Relaxed structures from a DFT study of these cases:
- a 2-atom Au cluster on Mo(110)
- a single Au adatom on Mo(110)
- a 3-atom Au cluster on Mo(110)
- a 4-atom Au cluster on Mo(110)
- a 5-atom Au cluster on Mo(110)
- a 6-atom Au cluster on Mo(110)

They can include metastable forms and reference structures, such as a clean host or a free molecule. Learned potentials proposed many of the starting structures, and made any amorphous part.

A slab (Au4Mo96), relaxed in PBEsol with the first 48 atoms held:
100
Lattice="10.8412 -7.6659 0 7.2275 10.2212 0 0 0 25.0901" pbc="T T F"
Mo 7.227 -5.111 1.991
Mo 9.938 -5.111 1.991
Mo 3.614 -2.555 1.991
Mo 6.324 -2.555 1.991
Mo 9.034 -2.555 1.991
Mo 11.745 -2.555 1.991
Mo 0 0 1.991
Mo 2.71 0 1.991
Mo 5.42 0 1.991
Mo 8.13 0 1.991
Mo 10.841 0 1.991
Mo 13.552 0 1.991
Mo 1.807 2.555 1.991
Mo 4.517 2.555 1.991
Mo 7.227 2.555 1.991
Mo 9.937 2.555 1.991
Mo 12.649 2.555 1.991
Mo 15.359 2.555 1.991
Mo 3.614 5.111 1.991
Mo 6.324 5.111 1.991
Mo 9.035 5.111 1.991
Mo 11.745 5.111 1.991
Mo 5.42 7.666 1.991
Mo 8.13 7.666 1.991
Mo 9.034 -6.388 4.205
Mo 5.42 -3.833 4.205
Mo 8.13 -3.833 4.205
Mo 10.841 -3.833 4.205
Mo 1.807 -1.277 4.205
Mo 4.517 -1.277 4.205
Mo 7.227 -1.278 4.205
Mo 9.938 -1.278 4.205
Mo 12.649 -1.277 4.205
Mo 0.903 1.277 4.205
Mo 3.614 1.277 4.205
Mo 6.324 1.277 4.205
Mo 9.034 1.277 4.205
Mo 11.745 1.277 4.205
Mo 14.455 1.277 4.205
Mo 2.71 3.833 4.205
Mo 5.42 3.833 4.205
Mo 8.13 3.833 4.205
Mo 10.841 3.833 4.205
Mo 13.552 3.833 4.205
Mo 4.517 6.388 4.205
Mo 7.227 6.388 4.205
Mo 9.938 6.388 4.205
Mo 6.324 8.944 4.205
Mo 7.228 -5.111 6.432
Mo 9.927 -5.128 6.404
Mo 6.335 -2.558 6.429
Mo 9.034 -2.555 6.424
Mo 3.617 -2.55 6.421
Mo 11.757 -2.54 6.404
Mo 14.457 -2.54 6.412
Mo 2.705 0.006 6.434
Mo 5.419 0.001 6.428
Mo 8.137 -0.01 6.429
Mo 10.842 -0.001 6.432
Mo 13.563 0.015 6.392
Mo 1.815 2.55 6.436
Mo 7.223 2.55 6.421
Mo 15.348 2.54 6.392
Mo 18.055 2.548 6.412
Mo 4.509 2.558 6.434
Mo 9.933 2.554 6.42
Mo 12.643 2.559 6.42
Mo 6.325 5.107 6.425
Mo 9.036 5.109 6.418
Mo 11.745 5.116 6.42
Mo 5.423 7.665 6.417
Mo 8.135 7.666 6.425
Mo 5.431 -3.837 8.546
Mo 10.826 -3.821 8.457
Mo 4.505 -1.265 8.541
Mo 7.261 -1.302 8.548
Mo 15.355 -1.264 8.537
Mo 6.308 1.285 8.541
Mo 9.041 1.269 8.545
Mo 11.739 1.284 8.542
Mo 14.459 1.274 8.514
Mo 17.151 1.276 8.536
Mo 5.422 3.835 8.546
Mo 8.135 3.829 8.541
Mo 10.828 3.842 8.539
Mo 13.543 3.836 8.543
Mo 7.241 6.379 8.538
Mo 9.943 6.386 8.541
Mo 9.033 8.941 8.546
Mo 11.703 -6.436 8.577
Mo 8.122 -3.856 8.609
Mo 13.583 -3.777 8.577
Mo 9.957 -1.261 8.61
Mo 12.682 -1.236 8.561
Mo 3.613 1.278 8.618
Mo 16.234 3.787 8.561
Au 9.832 -4.981 10.663
Au 11.586 -2.497 10.664
Au 2.119 2.335 10.693
Au 11.479 -4.283 12.675

A slab (Au5Mo96), relaxed in r2SCAN+rVV10 with the first 48 atoms held:
101
Lattice="10.8887 -7.6995 0 7.2591 10.266 0 0 0 25.2" pbc="T T F"
Mo 7.259 -5.133 2
Mo 9.981 -5.133 2
Mo 3.63 -2.566 2
Mo 6.352 -2.566 2
Mo 9.074 -2.566 2
Mo 11.796 -2.566 2
Mo 0 0 2
Mo 2.722 0 2
Mo 5.444 0 2
Mo 8.166 0 2
Mo 10.889 0 2
Mo 13.611 0 2
Mo 1.815 2.566 2
Mo 4.537 2.566 2
Mo 7.259 2.566 2
Mo 9.981 2.566 2
Mo 12.704 2.566 2
Mo 15.426 2.566 2
Mo 3.63 5.133 2
Mo 6.352 5.133 2
Mo 9.074 5.133 2
Mo 11.796 5.133 2
Mo 5.444 7.7 2
Mo 8.166 7.7 2
Mo 9.074 -6.416 4.223
Mo 5.444 -3.85 4.223
Mo 8.166 -3.85 4.223
Mo 10.889 -3.85 4.223
Mo 1.815 -1.283 4.223
Mo 4.537 -1.283 4.223
Mo 7.259 -1.283 4.223
Mo 9.981 -1.283 4.223
Mo 12.704 -1.283 4.223
Mo 0.907 1.283 4.223
Mo 3.63 1.283 4.223
Mo 6.352 1.283 4.223
Mo 9.074 1.283 4.223
Mo 11.796 1.283 4.223
Mo 14.518 1.283 4.223
Mo 2.722 3.85 4.223
Mo 5.444 3.85 4.223
Mo 8.166 3.85 4.223
Mo 10.889 3.85 4.223
Mo 13.611 3.85 4.223
Mo 4.537 6.416 4.223
Mo 7.259 6.416 4.223
Mo 9.981 6.416 4.223
Mo 6.352 8.983 4.223
Mo 9.089 -2.566 6.449
Mo 11.805 -2.561 6.448
Mo 13.606 0 6.449
Mo 1.825 2.58 6.435
Mo 4.543 2.573 6.441
Mo 12.693 2.561 6.434
Mo 15.422 2.562 6.449
Mo 18.129 2.555 6.439
Mo 3.643 5.146 6.433
Mo 6.357 5.13 6.447
Mo 5.437 7.689 6.433
Mo 8.162 7.694 6.449
Mo 7.267 -5.135 6.483
Mo 9.975 -5.126 6.461
Mo 3.628 -2.563 6.463
Mo 6.353 -2.564 6.467
Mo 2.728 -0.007 6.476
Mo 5.435 0 6.464
Mo 8.162 -0.003 6.453
Mo 10.883 0.002 6.451
Mo 7.261 2.564 6.454
Mo 9.978 2.564 6.451
Mo 9.08 5.132 6.451
Mo 11.796 5.139 6.454
Mo 11.763 -6.397 8.485
Mo 8.246 -3.807 8.639
Mo 10.939 -3.796 8.642
Mo 7.257 -1.281 8.587
Mo 9.991 -1.27 8.582
Mo 12.7 -1.266 8.581
Mo 17.195 1.23 8.59
Mo 6.339 1.285 8.592
Mo 9.072 1.272 8.588
Mo 11.78 1.285 8.576
Mo 14.496 1.279 8.578
Mo 3.664 1.356 8.647
Mo 10.889 3.848 8.587
Mo 13.581 3.792 8.592
Mo 2.782 3.901 8.585
Mo 5.456 3.854 8.581
Mo 8.174 3.853 8.583
Mo 4.553 6.415 8.567
Mo 7.257 6.4 8.582
Mo 9.988 6.417 8.596
Mo 12.665 6.437 8.635
Mo 9.02 8.923 8.647
Mo 4.551 -1.303 8.653
Mo 16.311 3.764 8.677
Au 0.098 0.012 10.724
Au 1.779 2.504 10.711
Au 14.203 5.336 10.709
Au 9.778 -4.981 10.83
Au 3.048 -0.216 10.753

A slab (Au5Mo96), relaxed in r2SCAN+rVV10 with the first 48 atoms held:
101
Lattice="10.8887 -7.6995 0 7.2591 10.266 0 0 0 25.2" pbc="T T F"
Mo 7.259 -5.133 2
Mo 9.981 -5.133 2
Mo 3.63 -2.566 2
Mo 6.352 -2.566 2
Mo 9.074 -2.566 2
Mo 11.796 -2.566 2
Mo 0 0 2
Mo 2.722 0 2
Mo 5.444 0 2
Mo 8.166 0 2
Mo 10.889 0 2
Mo 13.611 0 2
Mo 1.815 2.566 2
Mo 4.537 2.566 2
Mo 7.259 2.566 2
Mo 9.981 2.566 2
Mo 12.704 2.566 2
Mo 15.426 2.566 2
Mo 3.63 5.133 2
Mo 6.352 5.133 2
Mo 9.074 5.133 2
Mo 11.796 5.133 2
Mo 5.444 7.7 2
Mo 8.166 7.7 2
Mo 9.074 -6.416 4.223
Mo 5.444 -3.85 4.223
Mo 8.166 -3.85 4.223
Mo 10.889 -3.85 4.223
Mo 1.815 -1.283 4.223
Mo 4.537 -1.283 4.223
Mo 7.259 -1.283 4.223
Mo 9.981 -1.283 4.223
Mo 12.704 -1.283 4.223
Mo 0.907 1.283 4.223
Mo 3.63 1.283 4.223
Mo 6.352 1.283 4.223
Mo 9.074 1.283 4.223
Mo 11.796 1.283 4.223
Mo 14.518 1.283 4.223
Mo 2.722 3.85 4.223
Mo 5.444 3.85 4.223
Mo 8.166 3.85 4.223
Mo 10.889 3.85 4.223
Mo 13.611 3.85 4.223
Mo 4.537 6.416 4.223
Mo 7.259 6.416 4.223
Mo 9.981 6.416 4.223
Mo 6.352 8.983 4.223
Mo 6.339 -2.579 6.435
Mo 9.065 -2.575 6.438
Mo 11.78 -2.57 6.444
Mo 14.505 -2.571 6.447
Mo 0.015 0.006 6.439
Mo 2.741 0.013 6.426
Mo 5.449 0 6.45
Mo 4.541 2.567 6.449
Mo 9.994 2.575 6.445
Mo 15.447 2.568 6.445
Mo 6.339 5.121 6.438
Mo 9.982 -5.135 6.451
Mo 8.166 0 6.466
Mo 10.888 0.004 6.464
Mo 13.61 0.002 6.467
Mo 1.818 2.57 6.451
Mo 7.264 2.568 6.455
Mo 12.72 2.571 6.451
Mo 9.071 5.134 6.462
Mo 11.785 5.135 6.461
Mo 14.516 5.127 6.455
Mo 5.444 7.697 6.465
Mo 8.168 7.698 6.463
Mo 10.885 7.694 6.453
Mo 9.101 -6.414 8.582
Mo 8.149 -3.86 8.577
Mo 10.867 -3.859 8.584
Mo 13.599 -3.857 8.585
Mo 4.541 -1.28 8.59
Mo 7.229 -1.345 8.587
Mo 9.964 -1.342 8.609
Mo 12.668 -1.333 8.61
Mo 1.887 -1.23 8.575
Mo 0.925 1.3 8.575
Mo 3.654 1.292 8.581
Mo 6.328 1.298 8.625
Mo 9.118 1.324 8.625
Mo 11.827 1.323 8.624
Mo 14.576 1.319 8.625
Mo 5.436 3.831 8.585
Mo 8.166 3.846 8.595
Mo 10.891 3.867 8.586
Mo 13.629 3.854 8.581
Mo 7.216 6.333 8.602
Mo 4.509 6.36 8.615
Mo 9.972 6.427 8.648
Mo 12.675 6.411 8.585
Mo 6.402 9.035 8.62
Au 7.822 0.195 10.716
Au 8.048 7.784 10.678
Au 16.121 0.147 10.785
Au 10.618 0.176 10.797
Au 13.366 0.163 10.786

A slab (Au5Mo96), relaxed in r2SCAN+rVV10 with the first 48 atoms held:
101
Lattice="10.8887 -7.6995 0 7.2591 10.266 0 0 0 25.2" pbc="T T F"
Mo 7.259 -5.133 2
Mo 9.981 -5.133 2
Mo 3.63 -2.566 2
Mo 6.352 -2.566 2
Mo 9.074 -2.566 2
Mo 11.796 -2.566 2
Mo 0 0 2
Mo 2.722 0 2
Mo 5.444 0 2
Mo 8.166 0 2
Mo 10.889 0 2
Mo 13.611 0 2
Mo 1.815 2.566 2
Mo 4.537 2.566 2
Mo 7.259 2.566 2
Mo 9.981 2.566 2
Mo 12.704 2.566 2
Mo 15.426 2.566 2
Mo 3.63 5.133 2
Mo 6.352 5.133 2
Mo 9.074 5.133 2
Mo 11.796 5.133 2
Mo 5.444 7.7 2
Mo 8.166 7.7 2
Mo 9.074 -6.416 4.223
Mo 5.444 -3.85 4.223
Mo 8.166 -3.85 4.223
Mo 10.889 -3.85 4.223
Mo 1.815 -1.283 4.223
Mo 4.537 -1.283 4.223
Mo 7.259 -1.283 4.223
Mo 9.981 -1.283 4.223
Mo 12.704 -1.283 4.223
Mo 0.907 1.283 4.223
Mo 3.63 1.283 4.223
Mo 6.352 1.283 4.223
Mo 9.074 1.283 4.223
Mo 11.796 1.283 4.223
Mo 14.518 1.283 4.223
Mo 2.722 3.85 4.223
Mo 5.444 3.85 4.223
Mo 8.166 3.85 4.223
Mo 10.889 3.85 4.223
Mo 13.611 3.85 4.223
Mo 4.537 6.416 4.223
Mo 7.259 6.416 4.223
Mo 9.981 6.416 4.223
Mo 6.352 8.983 4.223
Mo 11.805 -2.562 6.449
Mo 13.607 0.003 6.449
Mo 1.824 2.579 6.44
Mo 4.54 2.58 6.443
Mo 15.424 2.556 6.449
Mo 3.644 5.148 6.422
Mo 6.356 5.13 6.447
Mo 5.435 7.681 6.421
Mo 8.155 7.692 6.443
Mo 7.25 10.252 6.439
Mo 7.266 -5.136 6.463
Mo 9.976 -5.129 6.473
Mo 3.624 -2.56 6.468
Mo 6.351 -2.566 6.461
Mo 9.079 -2.572 6.463
Mo 2.732 -0.007 6.465
Mo 5.436 0.003 6.468
Mo 8.161 -0.006 6.452
Mo 10.883 0.001 6.454
Mo 7.262 2.562 6.454
Mo 9.982 2.566 6.452
Mo 12.701 2.571 6.453
Mo 9.079 5.132 6.454
Mo 11.8 5.14 6.452
Mo 0.932 1.266 8.487
Mo 8.168 -3.851 8.644
Mo 5.446 -3.841 8.588
Mo 7.252 -1.288 8.588
Mo 9.989 -1.287 8.587
Mo 12.7 -1.272 8.579
Mo 3.658 1.348 8.644
Mo 6.349 1.288 8.589
Mo 9.071 1.281 8.587
Mo 11.788 1.289 8.586
Mo 14.506 1.282 8.58
Mo 8.178 3.841 8.582
Mo 13.617 3.843 8.587
Mo 2.761 3.892 8.595
Mo 5.451 3.854 8.582
Mo 10.89 3.853 8.587
Mo 4.541 6.414 8.554
Mo 7.257 6.408 8.582
Mo 9.975 6.417 8.588
Mo 6.325 8.931 8.594
Mo 9.023 8.934 8.644
Mo 10.947 -3.799 8.659
Mo 4.526 -1.276 8.659
Mo 16.304 3.778 8.659
Au 12.564 -5.029 10.727
Au 18.003 2.662 10.727
Au 9.602 -4.865 10.778
Au 3.021 -0.21 10.765
Au 1.484 0.875 12.726

A slab (Au5Mo96), relaxed in r2SCAN+rVV10 with the first 48 atoms held:
101
Lattice="10.8887 -7.6995 0 7.2591 10.266 0 0 0 25.2" pbc="T T F"
Mo 7.259 -5.133 2
Mo 9.981 -5.133 2
Mo 3.63 -2.566 2
Mo 6.352 -2.566 2
Mo 9.074 -2.566 2
Mo 11.796 -2.566 2
Mo 0 0 2
Mo 2.722 0 2
Mo 5.444 0 2
Mo 8.166 0 2
Mo 10.889 0 2
Mo 13.611 0 2
Mo 1.815 2.566 2
Mo 4.537 2.566 2
Mo 7.259 2.566 2
Mo 9.981 2.566 2
Mo 12.704 2.566 2
Mo 15.426 2.566 2
Mo 3.63 5.133 2
Mo 6.352 5.133 2
Mo 9.074 5.133 2
Mo 11.796 5.133 2
Mo 5.444 7.7 2
Mo 8.166 7.7 2
Mo 9.074 -6.416 4.223
Mo 5.444 -3.85 4.223
Mo 8.166 -3.85 4.223
Mo 10.889 -3.85 4.223
Mo 1.815 -1.283 4.223
Mo 4.537 -1.283 4.223
Mo 7.259 -1.283 4.223
Mo 9.981 -1.283 4.223
Mo 12.704 -1.283 4.223
Mo 0.907 1.283 4.223
Mo 3.63 1.283 4.223
Mo 6.352 1.283 4.223
Mo 9.074 1.283 4.223
Mo 11.796 1.283 4.223
Mo 14.518 1.283 4.223
Mo 2.722 3.85 4.223
Mo 5.444 3.85 4.223
Mo 8.166 3.85 4.223
Mo 10.889 3.85 4.223
Mo 13.611 3.85 4.223
Mo 4.537 6.416 4.223
Mo 7.259 6.416 4.223
Mo 9.981 6.416 4.223
Mo 6.352 8.983 4.223
Mo 6.356 -2.551 6.447
Mo 3.633 -2.548 6.441
Mo 5.455 0.005 6.446
Mo 8.176 0.01 6.432
Mo 7.248 2.551 6.426
Mo 11.794 5.111 6.439
Mo 7.264 -5.137 6.45
Mo 9.97 -5.129 6.457
Mo 12.699 -5.132 6.452
Mo 9.073 -2.565 6.466
Mo 11.796 -2.568 6.451
Mo 2.727 0.002 6.457
Mo 10.893 0.001 6.457
Mo 13.616 0.001 6.453
Mo 4.533 2.566 6.455
Mo 9.967 2.562 6.45
Mo 12.698 2.565 6.46
Mo 15.426 2.566 6.454
Mo 3.631 5.136 6.451
Mo 6.355 5.13 6.47
Mo 9.069 5.123 6.451
Mo 5.457 7.694 6.458
Mo 8.162 7.702 6.451
Mo 7.258 10.265 6.452
Mo 9.979 6.448 8.527
Mo 12.725 6.384 8.53
Mo 8.174 -3.845 8.636
Mo 10.881 -3.843 8.592
Mo 13.602 -3.837 8.585
Mo 7.28 -1.253 8.617
Mo 9.995 -1.283 8.59
Mo 12.71 -1.295 8.586
Mo 1.804 -1.244 8.632
Mo 4.562 -1.239 8.647
Mo 0.916 1.284 8.585
Mo 3.625 1.282 8.59
Mo 6.361 1.28 8.569
Mo 9.062 1.286 8.575
Mo 11.8 1.285 8.59
Mo 14.51 1.283 8.585
Mo 5.433 3.848 8.591
Mo 8.143 3.809 8.62
Mo 10.85 3.806 8.634
Mo 13.623 3.824 8.64
Mo 16.308 3.865 8.587
Mo 4.548 6.41 8.59
Mo 7.256 6.403 8.645
Mo 6.383 8.963 8.588
Au 6.092 -2.514 10.743
Au 9.156 5.162 10.738
Au 12.239 4.894 10.751
Au 10.417 7.978 10.765
Au 10.859 6.153 12.673

A slab (Au5Mo96), relaxed in RPBE with the first 48 atoms held:
101
Lattice="10.9981 -7.7769 0 7.3321 10.3691 0 0 0 25.4533" pbc="T T F"
Mo 7.332 -5.185 2.02
Mo 10.081 -5.185 2.02
Mo 3.667 -2.592 2.02
Mo 6.416 -2.592 2.02
Mo 9.165 -2.592 2.02
Mo 11.915 -2.592 2.02
Mo 0 0 2.02
Mo 2.749 0 2.02
Mo 5.499 0 2.02
Mo 8.248 0 2.02
Mo 10.998 0 2.02
Mo 13.748 0 2.02
Mo 1.833 2.592 2.02
Mo 4.583 2.592 2.02
Mo 7.332 2.592 2.02
Mo 10.081 2.592 2.02
Mo 12.832 2.592 2.02
Mo 15.581 2.592 2.02
Mo 3.667 5.185 2.02
Mo 6.416 5.185 2.02
Mo 9.165 5.185 2.02
Mo 11.915 5.185 2.02
Mo 5.499 7.777 2.02
Mo 8.248 7.777 2.02
Mo 9.165 -6.481 4.265
Mo 5.499 -3.889 4.265
Mo 8.248 -3.889 4.265
Mo 10.998 -3.889 4.265
Mo 1.833 -1.296 4.265
Mo 4.583 -1.296 4.265
Mo 7.332 -1.296 4.265
Mo 10.081 -1.296 4.265
Mo 12.832 -1.296 4.265
Mo 0.916 1.296 4.265
Mo 3.667 1.296 4.265
Mo 6.416 1.296 4.265
Mo 9.165 1.296 4.265
Mo 11.915 1.296 4.265
Mo 14.664 1.296 4.265
Mo 2.749 3.889 4.265
Mo 5.499 3.889 4.265
Mo 8.248 3.889 4.265
Mo 10.998 3.889 4.265
Mo 13.748 3.889 4.265
Mo 4.583 6.48 4.265
Mo 7.332 6.48 4.265
Mo 10.081 6.48 4.265
Mo 6.416 9.073 4.265
Mo 10.081 -5.187 6.517
Mo 6.405 -2.604 6.504
Mo 9.154 -2.6 6.504
Mo 11.896 -2.594 6.51
Mo 14.649 -2.595 6.511
Mo 0.016 0.006 6.504
Mo 2.767 0.013 6.49
Mo 5.503 0 6.513
Mo 8.245 0 6.529
Mo 10.996 0.005 6.526
Mo 13.747 0.003 6.53
Mo 1.836 2.597 6.517
Mo 4.588 2.594 6.512
Mo 7.34 2.595 6.518
Mo 10.096 2.596 6.516
Mo 12.85 2.592 6.52
Mo 15.605 2.59 6.514
Mo 6.401 5.176 6.503
Mo 9.161 5.186 6.527
Mo 11.903 5.185 6.528
Mo 14.662 5.177 6.521
Mo 5.498 7.775 6.527
Mo 8.252 7.775 6.526
Mo 10.995 7.772 6.518
Mo 9.191 -6.482 8.657
Mo 8.232 -3.894 8.656
Mo 10.978 -3.894 8.658
Mo 13.74 -3.892 8.657
Mo 1.894 -1.25 8.656
Mo 4.587 -1.293 8.664
Mo 7.318 -1.34 8.677
Mo 10.075 -1.343 8.681
Mo 12.809 -1.336 8.689
Mo 0.932 1.31 8.652
Mo 3.684 1.305 8.654
Mo 6.382 1.319 8.697
Mo 9.187 1.311 8.717
Mo 11.931 1.318 8.713
Mo 14.713 1.317 8.713
Mo 5.492 3.877 8.66
Mo 8.248 3.885 8.665
Mo 10.998 3.896 8.663
Mo 13.765 3.887 8.656
Mo 4.566 6.436 8.692
Mo 7.301 6.42 8.686
Mo 10.079 6.488 8.723
Mo 12.807 6.476 8.661
Mo 6.463 9.112 8.699
Au 8.195 7.837 10.846
Au 16.28 0.159 10.94
Au 7.753 0.277 10.894
Au 10.634 0.23 10.959
Au 13.451 0.205 10.953

A slab (Au5Mo96), relaxed in PBEsol with the first 48 atoms held:
101
Lattice="10.8412 -7.6659 0 7.2275 10.2212 0 0 0 25.0901" pbc="T T F"
Mo 7.227 -5.111 1.991
Mo 9.938 -5.111 1.991
Mo 3.614 -2.555 1.991
Mo 6.324 -2.555 1.991
Mo 9.034 -2.555 1.991
Mo 11.745 -2.555 1.991
Mo 0 0 1.991
Mo 2.71 0 1.991
Mo 5.42 0 1.991
Mo 8.13 0 1.991
Mo 10.841 0 1.991
Mo 13.552 0 1.991
Mo 1.807 2.555 1.991
Mo 4.517 2.555 1.991
Mo 7.227 2.555 1.991
Mo 9.937 2.555 1.991
Mo 12.649 2.555 1.991
Mo 15.359 2.555 1.991
Mo 3.614 5.111 1.991
Mo 6.324 5.111 1.991
Mo 9.035 5.111 1.991
Mo 11.745 5.111 1.991
Mo 5.42 7.666 1.991
Mo 8.13 7.666 1.991
Mo 9.034 -6.388 4.205
Mo 5.42 -3.833 4.205
Mo 8.13 -3.833 4.205
Mo 10.841 -3.833 4.205
Mo 1.807 -1.277 4.205
Mo 4.517 -1.277 4.205
Mo 7.227 -1.278 4.205
Mo 9.938 -1.278 4.205
Mo 12.649 -1.277 4.205
Mo 0.903 1.277 4.205
Mo 3.614 1.277 4.205
Mo 6.324 1.277 4.205
Mo 9.034 1.277 4.205
Mo 11.745 1.277 4.205
Mo 14.455 1.277 4.205
Mo 2.71 3.833 4.205
Mo 5.42 3.833 4.205
Mo 8.13 3.833 4.205
Mo 10.841 3.833 4.205
Mo 13.552 3.833 4.205
Mo 4.517 6.388 4.205
Mo 7.227 6.388 4.205
Mo 9.938 6.388 4.205
Mo 6.324 8.944 4.205
Mo 9.938 -5.112 6.419
Mo 6.311 -2.568 6.402
Mo 9.024 -2.563 6.407
Mo 11.726 -2.557 6.414
Mo 14.44 -2.559 6.416
Mo 0.016 0.006 6.407
Mo 2.729 0.013 6.393
Mo 5.426 0 6.417
Mo 8.129 0 6.434
Mo 10.841 0.004 6.431
Mo 13.551 0.001 6.434
Mo 1.811 2.559 6.42
Mo 4.524 2.555 6.418
Mo 7.235 2.556 6.424
Mo 9.953 2.563 6.413
Mo 12.666 2.559 6.42
Mo 15.382 2.556 6.414
Mo 6.308 5.099 6.406
Mo 9.029 5.112 6.43
Mo 11.732 5.113 6.43
Mo 14.452 5.104 6.423
Mo 5.419 7.663 6.433
Mo 8.132 7.664 6.432
Mo 10.837 7.662 6.421
Mo 9.06 -6.385 8.536
Mo 8.113 -3.845 8.534
Mo 10.82 -3.841 8.537
Mo 13.541 -3.841 8.538
Mo 4.523 -1.275 8.547
Mo 7.196 -1.34 8.545
Mo 1.882 -1.222 8.533
Mo 0.922 1.294 8.532
Mo 3.636 1.284 8.533
Mo 5.415 3.813 8.541
Mo 8.132 3.828 8.55
Mo 10.842 3.85 8.542
Mo 13.57 3.837 8.536
Mo 12.62 6.384 8.536
Mo 9.914 -1.335 8.565
Mo 12.612 -1.328 8.571
Mo 6.305 1.288 8.582
Mo 9.079 1.316 8.581
Mo 11.782 1.317 8.581
Mo 14.514 1.314 8.583
Mo 4.486 6.332 8.575
Mo 7.184 6.309 8.557
Mo 9.922 6.405 8.605
Mo 6.379 8.995 8.574
Au 7.988 7.769 10.621
Au 7.794 0.191 10.659
Au 10.569 0.18 10.738
Au 13.299 0.172 10.732
Au 16.036 0.16 10.728

A slab (Au5Mo96), relaxed in RPBE with the first 48 atoms held:
101
Lattice="10.9981 -7.7769 0 7.3321 10.3691 0 0 0 25.4533" pbc="T T F"
Mo 7.332 -5.185 2.02
Mo 10.081 -5.185 2.02
Mo 3.667 -2.592 2.02
Mo 6.416 -2.592 2.02
Mo 9.165 -2.592 2.02
Mo 11.915 -2.592 2.02
Mo 0 0 2.02
Mo 2.749 0 2.02
Mo 5.499 0 2.02
Mo 8.248 0 2.02
Mo 10.998 0 2.02
Mo 13.748 0 2.02
Mo 1.833 2.592 2.02
Mo 4.583 2.592 2.02
Mo 7.332 2.592 2.02
Mo 10.081 2.592 2.02
Mo 12.832 2.592 2.02
Mo 15.581 2.592 2.02
Mo 3.667 5.185 2.02
Mo 6.416 5.185 2.02
Mo 9.165 5.185 2.02
Mo 11.915 5.185 2.02
Mo 5.499 7.777 2.02
Mo 8.248 7.777 2.02
Mo 9.165 -6.481 4.265
Mo 5.499 -3.889 4.265
Mo 8.248 -3.889 4.265
Mo 10.998 -3.889 4.265
Mo 1.833 -1.296 4.265
Mo 4.583 -1.296 4.265
Mo 7.332 -1.296 4.265
Mo 10.081 -1.296 4.265
Mo 12.832 -1.296 4.265
Mo 0.916 1.296 4.265
Mo 3.667 1.296 4.265
Mo 6.416 1.296 4.265
Mo 9.165 1.296 4.265
Mo 11.915 1.296 4.265
Mo 14.664 1.296 4.265
Mo 2.749 3.889 4.265
Mo 5.499 3.889 4.265
Mo 8.248 3.889 4.265
Mo 10.998 3.889 4.265
Mo 13.748 3.889 4.265
Mo 4.583 6.48 4.265
Mo 7.332 6.48 4.265
Mo 10.081 6.48 4.265
Mo 6.416 9.073 4.265
Mo 7.334 -5.185 6.522
Mo 10.07 -5.182 6.522
Mo 12.827 -5.187 6.518
Mo 3.673 -2.579 6.514
Mo 6.418 -2.575 6.513
Mo 9.166 -2.592 6.527
Mo 11.915 -2.595 6.515
Mo 2.757 -0.003 6.527
Mo 5.509 0.005 6.507
Mo 8.26 0.012 6.491
Mo 11.004 0.001 6.521
Mo 13.753 0.002 6.517
Mo 4.578 2.591 6.519
Mo 7.323 2.577 6.49
Mo 10.068 2.588 6.508
Mo 12.826 2.593 6.529
Mo 15.578 2.595 6.522
Mo 3.667 5.188 6.515
Mo 6.416 5.182 6.532
Mo 9.16 5.176 6.518
Mo 11.912 5.166 6.506
Mo 5.51 7.775 6.518
Mo 8.249 7.777 6.521
Mo 7.333 10.366 6.52
Mo 6.422 1.292 8.644
Mo 9.155 1.306 8.646
Mo 10.091 6.487 8.635
Mo 12.846 6.451 8.637
Mo 8.264 -3.884 8.708
Mo 10.996 -3.884 8.669
Mo 13.736 -3.879 8.663
Mo 1.831 -1.26 8.715
Mo 4.603 -1.261 8.738
Mo 7.359 -1.257 8.672
Mo 10.097 -1.297 8.662
Mo 12.84 -1.304 8.663
Mo 0.925 1.29 8.665
Mo 3.666 1.293 8.669
Mo 11.917 1.293 8.666
Mo 14.66 1.298 8.663
Mo 8.232 3.843 8.69
Mo 5.485 3.885 8.664
Mo 10.967 3.851 8.698
Mo 13.755 3.868 8.73
Mo 16.469 3.906 8.669
Mo 4.59 6.476 8.668
Mo 7.308 6.469 8.718
Mo 6.443 9.052 8.666
Au 6.261 -2.491 10.865
Au 12.3 4.941 10.897
Au 8.955 5.355 10.876
Au 10.531 8.047 10.919
Au 10.755 6.103 12.885
